Relaxed point defects in Ga4SnC4 (P63mc)

Each is one defect in a periodic cell, named by the atoms that it adds and removes. Nearby atoms may have rearranged, and its site needn't be the most stable one. Unless it was free, the lattice is the bulk crystal's, which may come from another functional.

One interstitial Ga atom (C56Ga57Sn14, charge +3), relaxed in r2SCAN:
127
Lattice="1.7089 8.8795 0 8.5443 2.9598 0 3.4177 0 -23.3886" pbc="T T T"
Ga 11.885 10.811 -21.455
Ga 11.948 4.968 -21.417
Ga 6.86 7.859 -21.416
Ga 6.817 1.962 -21.339
Ga 5.11 4.922 -21.332
Ga 8.528 4.915 -21.328
Ga 10.236 7.872 -21.329
C 5.101 8.87 -21.145
C 5.102 2.95 -20.952
C 8.519 8.869 -20.959
C 11.938 8.872 -20.967
C 8.519 2.949 -20.947
C 6.814 5.917 -20.944
C 10.234 5.901 -20.938
Sn 4.958 8.794 -19.103
Sn 5.11 2.918 -18.774
Sn 8.487 2.941 -18.756
Sn 6.768 5.887 -18.768
Sn 10.195 5.871 -18.76
Sn 11.913 8.845 -18.783
Sn 8.507 8.869 -18.784
C 5.069 4.892 -17.968
C 10.215 7.845 -17.959
C 3.414 1.86 -17.859
C 6.798 1.93 -17.936
C 8.488 4.917 -17.937
C 6.741 7.931 -17.876
C 11.955 10.843 -17.929
Ga 5.515 9.089 -16.673
Ga 6.826 1.956 -15.98
Ga 3.351 2.646 -15.997
Ga 8.588 4.82 -15.978
Ga 5.174 4.998 -16.019
Ga 7.405 7.472 -16.031
Ga 10.295 7.974 -16.002
Ga 11.793 10.752 -15.929
C 8.472 2.876 -15.017
C 5.08 3.025 -14.967
C 3.381 5.888 -15.002
C 6.81 5.85 -15.017
C 10.152 5.912 -15.013
C 8.558 8.834 -14.989
C 5.046 8.842 -14.819
Ga 6.888 3.969 -13.95
Ga 6.783 9.868 -13.984
Ga 10.373 4.037 -13.929
Ga 5.26 6.968 -13.947
Ga 10.263 9.888 -13.885
Ga 3.616 4.154 -13.802
Ga 8.779 6.977 -13.821
C 6.862 3.968 -11.995
C 10.283 3.977 -11.977
C 5.159 6.927 -11.986
C 6.855 9.889 -12.015
C 3.455 3.987 -11.9
C 8.582 6.93 -11.913
C 10.272 9.893 -11.943
Ga 5.175 2.961 -11.609
Ga 8.581 2.993 -11.631
Ga 6.864 5.933 -11.621
Ga 10.305 5.931 -11.559
Ga 3.455 5.974 -11.562
Ga 5.16 8.897 -11.614
Ga 8.554 8.918 -11.595
Ga 3.448 3.97 -9.551
Ga 6.859 3.96 -9.552
Ga 8.566 6.923 -9.561
Ga 10.267 9.887 -9.553
Ga 1.727 0.998 -9.548
Ga 5.157 6.922 -9.545
Ga 6.851 9.882 -9.523
C 5.152 8.891 -9.251
C 5.157 2.971 -9.245
C 8.57 2.974 -9.245
C 3.445 5.94 -9.238
C 6.865 5.928 -9.248
C 10.285 5.932 -9.242
C 8.567 8.893 -9.242
Sn 1.726 2.971 -7.031
Sn 5.145 2.972 -7.024
Sn 8.557 2.973 -7.028
Sn 3.433 5.936 -7.026
Sn 6.853 5.928 -7.032
Sn 5.14 8.891 -7.027
Sn 8.561 8.892 -7.027
C 1.718 1.001 -6.256
C 3.429 3.962 -6.261
C 6.846 3.961 -6.253
C 5.141 6.92 -6.259
C 8.556 6.919 -6.261
C 6.845 9.879 -6.257
C 10.264 9.882 -6.255
Ga 1.706 0.991 -4.309
Ga 3.415 3.954 -4.314
Ga 6.83 3.951 -4.307
Ga 5.134 6.911 -4.313
Ga 8.543 6.915 -4.315
Ga 6.825 9.861 -4.311
Ga 10.252 9.875 -4.308
C 1.707 2.962 -3.293
C 5.119 2.959 -3.29
C 8.541 2.959 -3.28
C 3.417 5.918 -3.291
C 6.832 5.92 -3.29
C 5.125 8.878 -3.29
C 8.54 8.875 -3.292
Ga 3.414 1.966 -2.31
Ga 1.71 4.93 -2.309
Ga 5.125 4.928 -2.31
Ga 8.547 4.941 -2.313
Ga 3.427 7.878 -2.311
Ga 6.836 7.884 -2.304
Ga 8.526 10.84 -2.316
C 3.401 1.956 -0.31
C 1.697 4.916 -0.309
C 5.109 4.918 -0.308
C 8.529 4.924 -0.318
C 3.408 7.874 -0.316
C 6.818 7.873 -0.305
C 8.518 10.829 -0.322
Ga 1.697 2.949 -0.056
Ga 5.094 2.955 -0.064
Ga 3.396 5.899 -0.058
Ga 6.806 5.907 -0.06
Ga 8.525 8.849 -0.054
Ga 5.114 8.871 -0.052
Ga 10.23 11.825 -0.09

One interstitial Ga atom (C56Ga57Sn14, charge +1), loosely relaxed in r2SCAN:
127
Lattice="1.7089 8.8795 0 8.5443 2.9598 0 3.4177 0 -23.3886" pbc="T T T"
Ga 5.123 2.947 -23.382
Ga 8.534 2.953 -23.372
Ga 8.544 8.867 -23.385
Ga 11.954 4.924 -21.359
Ga 6.836 7.872 -21.373
Ga 11.957 10.831 -21.385
Ga 6.835 1.958 -21.331
Ga 5.122 4.933 -21.333
Ga 8.544 4.937 -21.337
Ga 10.267 7.863 -21.335
C 5.11 2.953 -21.015
C 8.546 2.96 -21.041
C 6.827 5.919 -20.952
C 5.125 8.87 -20.973
C 8.54 8.853 -21.016
C 11.951 8.875 -20.982
C 10.253 5.9 -20.935
Sn 8.528 2.95 -18.845
Sn 5.096 2.959 -18.828
Sn 6.789 5.888 -18.757
Sn 5.016 8.804 -18.834
Sn 8.536 8.829 -18.835
Sn 11.912 8.858 -18.782
Sn 10.211 5.866 -18.736
C 6.834 1.945 -18.169
C 5.074 4.914 -17.995
C 8.495 4.885 -17.95
C 10.232 7.843 -17.961
C 11.898 10.824 -17.942
C 3.446 1.937 -17.83
C 6.831 7.909 -17.836
Ga 6.223 9.498 -16.504
Ga 6.69 1.875 -16.224
Ga 8.525 4.678 -15.972
Ga 5.082 4.983 -16.028
Ga 7.364 7.326 -15.953
Ga 10.252 8.009 -15.993
Ga 3.211 2.685 -15.932
Ga 11.834 10.865 -15.949
C 8.182 2.74 -15.141
C 10.019 5.716 -14.997
C 6.685 5.759 -15.037
C 5.008 8.814 -14.955
C 11.855 8.899 -14.999
C 4.832 3.22 -14.82
C 8.607 8.535 -14.834
Ga 6.772 3.906 -14.018
Ga 5.248 7 -14.009
Ga 6.899 9.915 -14.05
Ga 10.186 9.902 -13.969
Ga 10.603 4.097 -13.901
Ga 8.884 6.882 -13.762
Ga 3.631 4.335 -13.714
C 6.84 3.957 -12.017
C 10.296 3.967 -11.978
C 5.149 6.927 -12.014
C 6.854 9.89 -12.046
C 10.251 9.903 -11.983
C 8.567 6.901 -11.854
C 3.423 4.016 -11.825
Ga 8.563 2.997 -11.72
Ga 6.839 5.914 -11.69
Ga 5.152 2.964 -11.628
Ga 3.427 6.022 -11.552
Ga 5.176 8.88 -11.637
Ga 8.551 8.907 -11.631
Ga 10.296 5.918 -11.527
Ga 1.718 0.985 -9.56
Ga 3.432 3.988 -9.586
Ga 6.848 3.96 -9.589
Ga 5.154 6.917 -9.559
Ga 8.546 6.905 -9.602
Ga 10.24 9.901 -9.57
Ga 6.845 9.885 -9.548
C 5.148 8.888 -9.252
C 5.142 2.973 -9.247
C 8.556 2.978 -9.241
C 6.847 5.92 -9.232
C 10.276 5.924 -9.229
C 3.426 5.96 -9.229
C 8.553 8.886 -9.245
Sn 1.719 2.97 -7.039
Sn 5.137 2.973 -7.039
Sn 8.551 2.977 -7.035
Sn 3.426 5.946 -7.03
Sn 6.847 5.923 -7.037
Sn 5.136 8.893 -7.033
Sn 8.554 8.89 -7.038
C 1.715 1 -6.253
C 3.423 3.967 -6.26
C 5.139 6.923 -6.253
C 8.55 6.919 -6.257
C 6.841 9.881 -6.255
C 10.254 9.885 -6.251
C 6.838 3.957 -6.248
Ga 1.71 0.994 -4.306
Ga 3.415 3.955 -4.311
Ga 6.83 3.953 -4.305
Ga 5.128 6.918 -4.308
Ga 8.537 6.91 -4.311
Ga 6.832 9.869 -4.307
Ga 10.247 9.875 -4.305
C 1.708 2.961 -3.296
C 5.124 2.958 -3.292
C 8.548 2.961 -3.29
C 3.417 5.919 -3.295
C 6.838 5.92 -3.294
C 5.126 8.876 -3.291
C 8.539 8.881 -3.291
Ga 3.424 1.968 -2.286
Ga 1.711 4.924 -2.299
Ga 5.131 4.921 -2.302
Ga 8.561 4.932 -2.303
Ga 3.433 7.881 -2.301
Ga 6.841 7.887 -2.296
Ga 8.538 10.85 -2.299
C 3.417 1.956 -0.308
C 1.707 4.916 -0.313
C 5.122 4.923 -0.315
C 8.541 4.917 -0.312
C 3.417 7.877 -0.311
C 6.836 7.874 -0.31
C 8.543 10.837 -0.312
Ga 10.248 11.827 -0.072
Ga 3.408 5.904 -0.038
Ga 6.826 5.905 -0.046
Ga 8.539 8.861 -0.023

One interstitial Ga atom (C56Ga57Sn14, charge +2, atomic moments summing to 0.6 μB), relaxed in r2SCAN:
127
Lattice="1.7089 8.8795 0 8.5443 2.9598 0 3.4177 0 -23.3886" pbc="T T T"
Ga 11.96 4.945 -21.398
Ga 6.856 7.859 -21.399
Ga 11.904 10.809 -21.424
Ga 6.828 1.958 -21.345
Ga 5.117 4.915 -21.336
Ga 8.538 4.907 -21.333
Ga 10.248 7.865 -21.332
C 5.103 8.858 -21.111
C 5.112 2.944 -20.959
C 8.527 2.943 -20.956
C 6.823 5.908 -20.955
C 10.244 5.892 -20.95
C 8.53 8.864 -20.982
C 11.947 8.863 -20.973
Sn 4.995 8.789 -19.033
Sn 5.14 2.923 -18.777
Sn 8.506 2.93 -18.757
Sn 6.806 5.889 -18.775
Sn 10.22 5.866 -18.769
Sn 11.942 8.844 -18.781
Sn 8.542 8.868 -18.805
C 5.113 4.902 -17.963
C 10.246 7.837 -17.975
C 3.455 1.859 -17.868
C 6.822 1.925 -17.943
C 8.521 4.907 -17.941
C 6.793 7.936 -17.896
C 11.951 10.825 -17.942
Ga 5.739 9.186 -16.595
Ga 3.361 2.762 -16.07
Ga 7.574 7.415 -16.121
Ga 6.827 1.966 -15.975
Ga 8.616 4.83 -15.975
Ga 5.168 5.025 -16
Ga 10.305 7.93 -16.005
Ga 11.856 10.785 -15.94
C 8.504 2.907 -15.015
C 5.093 3.01 -14.952
C 3.386 5.892 -14.999
C 6.839 5.881 -14.963
C 10.169 5.943 -14.954
C 8.535 8.887 -14.948
C 5.034 8.839 -14.821
Ga 6.868 3.974 -13.956
Ga 5.264 6.982 -13.953
Ga 6.791 9.874 -13.959
Ga 10.364 4.029 -13.944
Ga 10.249 9.882 -13.915
Ga 3.54 4.108 -13.819
Ga 8.665 6.94 -13.822
C 6.844 3.97 -11.99
C 10.263 3.984 -11.977
C 5.142 6.932 -11.983
C 6.83 9.893 -11.977
C 10.254 9.897 -11.958
C 3.433 3.991 -11.9
C 8.557 6.935 -11.897
Ga 8.563 2.994 -11.656
Ga 5.153 2.972 -11.614
Ga 6.841 5.934 -11.614
Ga 10.28 5.938 -11.578
Ga 3.437 5.976 -11.598
Ga 5.134 8.899 -11.628
Ga 8.542 8.921 -11.607
Ga 1.707 1.001 -9.559
Ga 3.426 3.973 -9.565
Ga 6.84 3.959 -9.56
Ga 5.133 6.925 -9.557
Ga 8.546 6.925 -9.569
Ga 6.826 9.882 -9.556
Ga 10.247 9.889 -9.563
C 5.135 2.973 -9.241
C 8.551 2.975 -9.243
C 3.423 5.942 -9.239
C 6.843 5.929 -9.242
C 10.264 5.934 -9.237
C 5.129 8.892 -9.238
C 8.546 8.896 -9.238
Sn 1.709 2.969 -7.036
Sn 5.128 2.969 -7.034
Sn 8.542 2.973 -7.034
Sn 3.417 5.934 -7.034
Sn 6.837 5.927 -7.035
Sn 5.125 8.892 -7.031
Sn 8.543 8.895 -7.034
C 1.703 0.999 -6.252
C 3.413 3.961 -6.26
C 6.83 3.959 -6.252
C 5.124 6.919 -6.255
C 8.541 6.921 -6.259
C 6.829 9.879 -6.253
C 10.249 9.882 -6.253
Ga 1.697 0.988 -4.308
Ga 6.821 3.949 -4.308
Ga 3.406 3.95 -4.315
Ga 5.119 6.907 -4.312
Ga 8.533 6.913 -4.314
Ga 6.818 9.861 -4.31
Ga 10.243 9.872 -4.309
C 1.7 2.957 -3.292
C 5.113 2.957 -3.291
C 8.533 2.955 -3.28
C 3.409 5.914 -3.291
C 6.826 5.916 -3.29
C 5.117 8.874 -3.288
C 8.534 8.872 -3.291
Ga 3.411 1.962 -2.308
Ga 1.705 4.925 -2.307
Ga 5.122 4.923 -2.307
Ga 8.543 4.93 -2.308
Ga 3.42 7.877 -2.304
Ga 6.833 7.88 -2.302
Ga 8.527 10.836 -2.311
C 3.406 1.951 -0.314
C 1.7 4.91 -0.312
C 5.114 4.912 -0.309
C 8.533 4.914 -0.316
C 3.409 7.869 -0.313
C 6.822 7.866 -0.308
C 8.523 10.823 -0.323
Ga 5.102 2.946 -0.053
Ga 6.814 5.899 -0.051
Ga 10.231 11.816 -0.059
Ga 1.699 2.943 -0.05
Ga 3.4 5.895 -0.048
Ga 8.528 8.847 -0.042
Ga 5.117 8.864 -0.038

One interstitial Sn atom (C56Ga56Sn15, charge +4), loosely relaxed in r2SCAN:
127
Lattice="1.7089 8.8795 0 8.5443 2.9598 0 3.4177 0 -23.3886" pbc="T T T"
Ga 7.007 2.069 -21.624
Ga 11.809 5.06 -21.627
Ga 8.546 5.005 -21.38
Ga 6.854 7.917 -21.386
Ga 10.254 7.996 -21.357
C 5.123 3.061 -21.296
Ga 5.141 5.013 -21.307
Ga 12.003 10.943 -21.335
C 8.598 3.049 -20.978
C 6.836 5.977 -20.954
C 10.214 6.033 -20.969
C 11.981 8.969 -20.951
C 3.532 0.177 -20.81
C 8.482 9.017 -20.85
Sn 5.12 1.713 -19.748
Sn 8.478 2.918 -18.804
Sn 6.878 5.843 -18.767
Sn 10.301 5.817 -18.794
Sn 11.956 8.784 -18.763
Sn 5.04 8.662 -18.614
Sn 8.638 8.673 -18.635
C 8.576 4.856 -17.967
C 3.463 1.86 -17.905
C 6.788 1.881 -17.934
C 10.343 7.733 -17.893
C 6.855 7.802 -17.904
C 11.833 10.741 -17.922
C 5.15 5.046 -17.794
Sn 5.115 3.065 -17.16
Ga 8.495 4.892 -16.005
Ga 11.891 10.812 -15.953
Ga 3.031 1.637 -15.923
Ga 5.153 5.589 -15.926
Ga 10.316 7.751 -15.927
Ga 6.911 7.882 -15.938
Ga 8.911 10.561 -15.92
C 8.563 2.921 -15
C 10.211 5.786 -14.991
C 5.126 8.754 -14.997
C 8.644 8.775 -14.997
C 5.155 2.888 -14.938
C 3.386 5.917 -14.947
C 6.883 5.942 -14.948
Ga 3.52 3.886 -13.976
Ga 6.76 3.917 -13.989
Ga 6.827 9.903 -13.965
Ga 8.515 6.859 -13.902
Ga 10.1 3.929 -13.825
Ga 5.104 7.048 -13.783
Ga 10.331 9.76 -13.82
C 3.435 3.926 -12.015
C 6.834 3.93 -12.02
C 8.553 6.889 -11.962
C 6.838 9.853 -12.01
C 10.242 3.931 -11.911
C 5.134 6.904 -11.882
C 10.26 9.842 -11.903
Ga 5.142 2.941 -11.624
Ga 8.52 2.942 -11.587
Ga 3.436 5.874 -11.581
Ga 6.855 5.883 -11.618
Ga 10.279 5.921 -11.621
Ga 5.144 8.896 -11.566
Ga 8.534 8.86 -11.617
Ga 1.695 0.978 -9.57
Ga 6.831 3.939 -9.553
Ga 5.13 6.9 -9.573
Ga 8.544 6.892 -9.576
Ga 10.253 9.849 -9.577
Ga 3.419 3.928 -9.55
Ga 6.84 9.857 -9.545
C 5.133 2.945 -9.264
C 8.541 2.943 -9.252
C 3.426 5.9 -9.256
C 6.843 5.904 -9.256
C 10.259 5.907 -9.258
C 5.13 8.875 -9.256
C 8.547 8.862 -9.261
Sn 1.717 2.964 -7.055
Sn 5.139 2.969 -7.05
Sn 8.551 2.964 -7.054
Sn 3.431 5.927 -7.058
Sn 6.846 5.926 -7.056
Sn 5.132 8.888 -7.058
Sn 8.555 8.883 -7.062
C 1.712 0.994 -6.276
C 3.424 3.956 -6.279
C 6.843 3.958 -6.267
C 5.135 6.92 -6.285
C 8.551 6.918 -6.279
C 6.841 9.876 -6.286
C 10.259 9.872 -6.283
Ga 5.147 6.939 -4.352
Ga 6.863 9.888 -4.355
Ga 10.27 9.887 -4.352
Ga 1.716 0.998 -4.342
Ga 6.823 3.947 -4.331
Ga 3.405 3.971 -4.348
Ga 8.539 6.925 -4.348
C 1.716 2.969 -3.303
C 5.151 2.974 -3.296
C 8.562 2.962 -3.282
C 3.424 5.943 -3.313
C 6.843 5.961 -3.292
C 5.131 8.891 -3.285
C 8.543 8.909 -3.303
Ga 3.446 1.996 -2.373
Ga 5.114 4.968 -2.367
Ga 8.555 4.959 -2.374
Ga 1.713 4.954 -2.344
Ga 3.442 7.88 -2.341
Ga 6.871 7.942 -2.338
Ga 8.58 10.84 -2.332
C 3.46 1.982 -0.367
C 1.713 4.944 -0.363
C 8.531 4.943 -0.367
C 5.122 4.957 -0.356
C 3.434 7.896 -0.3
C 6.851 7.925 -0.304
C 8.579 10.858 -0.292
Ga 5.184 3.001 -0.186
Ga 8.568 2.971 -0.194
Ga 6.797 5.965 -0.193
Ga 5.13 8.887 -0.188
Ga 1.721 2.98 -0.092
Ga 3.4 5.914 -0.068
Ga 8.57 8.888 -0.026

One interstitial Sn atom (C56Ga56Sn15, charge +2), loosely relaxed in r2SCAN:
127
Lattice="1.7089 8.8795 0 8.5443 2.9598 0 3.4177 0 -23.3886" pbc="T T T"
Ga 3.449 0.014 -23.373
Ga 5.157 2.975 -23.373
Ga 8.575 2.978 -23.369
Ga 6.865 5.937 -23.365
Ga 10.287 5.938 -23.373
Ga 8.576 8.898 -23.38
Ga 11.99 8.896 -23.365
Ga 6.88 2.004 -21.326
Ga 5.169 4.968 -21.337
Ga 8.596 4.976 -21.341
Ga 12.008 4.964 -21.342
Ga 6.892 7.939 -21.334
Ga 10.295 7.932 -21.323
Ga 12.015 10.887 -21.34
C 5.165 2.999 -21.003
C 8.589 3.005 -21.017
C 6.877 5.965 -21.022
C 10.3 5.961 -20.992
C 5.172 8.918 -20.998
C 8.589 8.923 -20.955
C 12.001 8.921 -20.999
Sn 5.151 3.009 -18.815
Sn 8.614 3.016 -18.841
Sn 6.874 5.995 -18.839
Sn 10.324 5.967 -18.799
Sn 5.197 8.918 -18.801
Sn 12.002 8.935 -18.804
Sn 8.61 8.92 -18.747
C 5.188 4.998 -18.056
C 3.473 1.996 -17.982
C 6.894 2.051 -18.041
C 8.583 4.994 -18.047
C 6.899 7.933 -17.967
C 10.333 7.926 -17.975
C 12.019 10.905 -18.027
Ga 6.973 2.565 -16.205
Ga 8.516 5.368 -16.168
Ga 5.049 5.007 -16.125
Ga 12.05 11.139 -16.113
Ga 3.492 2.019 -16.021
Ga 10.29 7.932 -16.025
Ga 6.935 8.084 -16.016
C 5.144 3.147 -15.194
C 8.65 2.792 -15.069
C 5.214 8.755 -15.125
C 10.271 5.853 -15.043
C 8.659 8.535 -15.003
C 3.505 5.788 -14.938
C 6.916 5.855 -14.921
Ga 5.166 6.856 -14.062
Ga 3.413 3.943 -13.982
Ga 9.605 4.198 -14.032
Ga 10.59 9.886 -14.032
Ga 6.626 4.131 -13.888
Ga 8.467 6.919 -13.867
Sn 7.949 10.239 -13.805
Ga 3.497 0.848 -13.39
C 10.287 3.918 -12.145
C 3.392 3.888 -11.972
C 5.109 6.811 -12.031
C 10.246 9.806 -12.005
C 6.822 3.911 -11.915
C 8.527 6.829 -11.885
C 6.702 9.804 -11.95
Ga 8.541 2.891 -11.652
Ga 3.419 5.841 -11.675
Ga 6.812 5.88 -11.562
Ga 10.258 5.873 -11.608
Ga 5.087 2.947 -11.508
Ga 8.584 8.768 -11.485
Ga 5.061 8.624 -11.272
Ga 3.384 3.911 -9.514
Ga 6.827 3.908 -9.533
Ga 8.523 6.837 -9.537
Ga 6.817 9.838 -9.486
Ga 10.272 9.827 -9.536
Ga 1.662 0.968 -9.425
Ga 5.103 6.77 -9.395
C 8.539 8.837 -9.263
C 5.11 2.922 -9.225
C 8.534 2.911 -9.247
C 3.393 5.856 -9.168
C 6.834 5.862 -9.168
C 10.244 5.875 -9.206
C 5.1 8.806 -9.221
Sn 1.715 2.945 -6.971
Sn 8.54 2.932 -6.989
Sn 5.127 2.951 -6.991
Sn 6.85 5.896 -6.954
Sn 8.548 8.858 -7.006
Sn 3.409 5.893 -6.948
Sn 5.12 8.847 -6.946
C 6.835 9.851 -6.262
C 1.699 0.969 -6.236
C 3.42 3.922 -6.213
C 6.836 3.922 -6.227
C 5.127 6.88 -6.215
C 8.552 6.901 -6.229
C 10.24 9.85 -6.229
Ga 1.711 0.982 -4.264
Ga 3.431 3.94 -4.253
Ga 6.846 3.928 -4.262
Ga 5.14 6.9 -4.251
Ga 8.561 6.907 -4.263
Ga 6.84 9.863 -4.283
Ga 10.248 9.869 -4.262
C 5.146 2.947 -3.301
C 1.723 2.952 -3.3
C 8.562 2.954 -3.301
C 3.432 5.916 -3.298
C 6.858 5.915 -3.303
C 5.146 8.883 -3.309
C 8.553 8.881 -3.3
Ga 3.451 1.973 -2.266
Ga 1.744 4.939 -2.264
Ga 5.165 4.939 -2.264
Ga 8.575 4.934 -2.265
Ga 3.451 7.894 -2.267
Ga 6.876 7.903 -2.266
Ga 8.564 10.847 -2.262
C 3.453 1.986 -0.302
C 1.742 4.945 -0.305
C 5.162 4.947 -0.306
C 8.579 4.943 -0.303
C 3.455 7.907 -0.306
C 6.869 7.905 -0.302
C 8.578 10.864 -0.303

One interstitial Sn atom (C56Ga56Sn15, charge +3, atomic moments summing to 0.7 μB), loosely relaxed in r2SCAN:
127
Lattice="1.7089 8.8795 0 8.5443 2.9598 0 3.4177 0 -23.3886" pbc="T T T"
Ga 7.042 2.074 -21.659
Ga 11.769 5.05 -21.658
C 5.114 3.066 -21.41
Ga 8.544 4.996 -21.353
Ga 6.851 7.905 -21.368
Ga 5.129 5.009 -21.308
Ga 10.248 7.985 -21.331
Ga 12.002 10.934 -21.313
C 6.827 5.964 -20.955
C 10.206 6.026 -20.95
C 11.973 8.957 -20.953
C 8.597 3.044 -20.949
C 5.195 9.024 -20.875
C 8.504 9.006 -20.89
Sn 5.135 1.696 -19.882
Sn 8.495 2.918 -18.751
Sn 6.863 5.841 -18.752
Sn 10.285 5.835 -18.757
Sn 11.971 8.785 -18.745
Sn 5.074 8.738 -18.609
Sn 8.612 8.74 -18.607
C 8.562 4.87 -17.947
C 6.849 7.799 -17.905
C 10.326 7.762 -17.898
C 11.885 10.748 -17.931
C 3.339 1.847 -17.754
C 6.92 1.862 -17.757
C 5.151 4.976 -17.809
Sn 5.119 2.946 -17.245
Ga 8.489 4.911 -15.985
Ga 11.936 10.813 -15.961
Ga 5.154 5.494 -15.929
Ga 10.299 7.766 -15.933
Ga 6.902 7.89 -15.938
Ga 2.953 1.649 -15.85
Ga 8.975 10.577 -15.837
C 5.157 2.911 -14.961
C 5.138 8.755 -14.957
C 8.622 2.947 -14.943
C 10.168 5.832 -14.919
C 3.399 5.916 -14.941
C 6.864 5.949 -14.929
C 8.636 8.767 -14.949
Ga 3.522 3.887 -13.984
Ga 6.747 3.925 -13.987
Ga 6.831 9.909 -13.985
Ga 8.542 6.876 -13.885
Ga 10.062 3.909 -13.783
Ga 5.129 7.025 -13.797
Ga 10.38 9.744 -13.804
C 3.436 3.931 -12.014
C 6.836 3.931 -12.013
C 6.841 9.859 -12.016
C 10.245 3.937 -11.876
C 5.136 6.903 -11.881
C 8.55 6.893 -11.933
C 10.266 9.843 -11.89
Ga 5.14 2.942 -11.632
Ga 8.517 2.942 -11.57
Ga 3.445 5.875 -11.566
Ga 6.854 5.885 -11.617
Ga 10.282 5.93 -11.622
Ga 5.15 8.894 -11.584
Ga 8.532 8.867 -11.624
Ga 1.703 0.983 -9.585
Ga 3.422 3.927 -9.557
Ga 6.833 3.941 -9.56
Ga 5.138 6.903 -9.579
Ga 8.547 6.894 -9.6
Ga 10.256 9.846 -9.577
Ga 6.843 9.858 -9.561
C 5.136 2.946 -9.265
C 8.544 2.944 -9.253
C 3.432 5.901 -9.254
C 6.846 5.905 -9.252
C 10.261 5.911 -9.251
C 5.134 8.876 -9.258
C 8.549 8.865 -9.259
Sn 1.715 2.968 -7.059
Sn 5.139 2.97 -7.057
Sn 8.55 2.965 -7.06
Sn 3.433 5.928 -7.06
Sn 6.847 5.929 -7.06
Sn 5.132 8.89 -7.067
Sn 8.552 8.884 -7.066
C 1.712 0.995 -6.288
C 3.424 3.957 -6.285
C 6.843 3.96 -6.276
C 5.136 6.923 -6.293
C 8.55 6.92 -6.281
C 6.839 9.879 -6.293
C 10.258 9.873 -6.293
Ga 1.716 0.998 -4.354
Ga 3.411 3.96 -4.353
Ga 5.135 6.937 -4.36
Ga 8.534 6.924 -4.351
Ga 6.863 9.885 -4.363
Ga 10.269 9.902 -4.362
Ga 6.818 3.952 -4.34
C 1.714 2.963 -3.323
C 5.148 2.978 -3.315
C 8.563 2.959 -3.305
C 3.432 5.952 -3.338
C 6.836 5.954 -3.312
C 5.128 8.892 -3.306
C 8.535 8.913 -3.331
Ga 3.445 1.985 -2.381
Ga 8.55 4.949 -2.384
Ga 1.712 4.973 -2.378
Ga 5.106 4.971 -2.373
Ga 3.441 7.887 -2.338
Ga 6.861 7.944 -2.348
Ga 8.582 10.839 -2.339
C 3.465 1.982 -0.39
C 8.521 4.939 -0.393
C 1.707 4.955 -0.415
C 5.114 4.959 -0.364
C 3.434 7.895 -0.311
C 6.848 7.924 -0.328
C 8.577 10.854 -0.317
Ga 5.191 3.004 -0.207
Ga 8.564 2.963 -0.155
Ga 6.788 5.968 -0.215
Ga 5.129 8.884 -0.153
Ga 1.716 2.992 -0.112
Ga 3.391 5.913 -0.064
Ga 8.564 8.885 -0.035
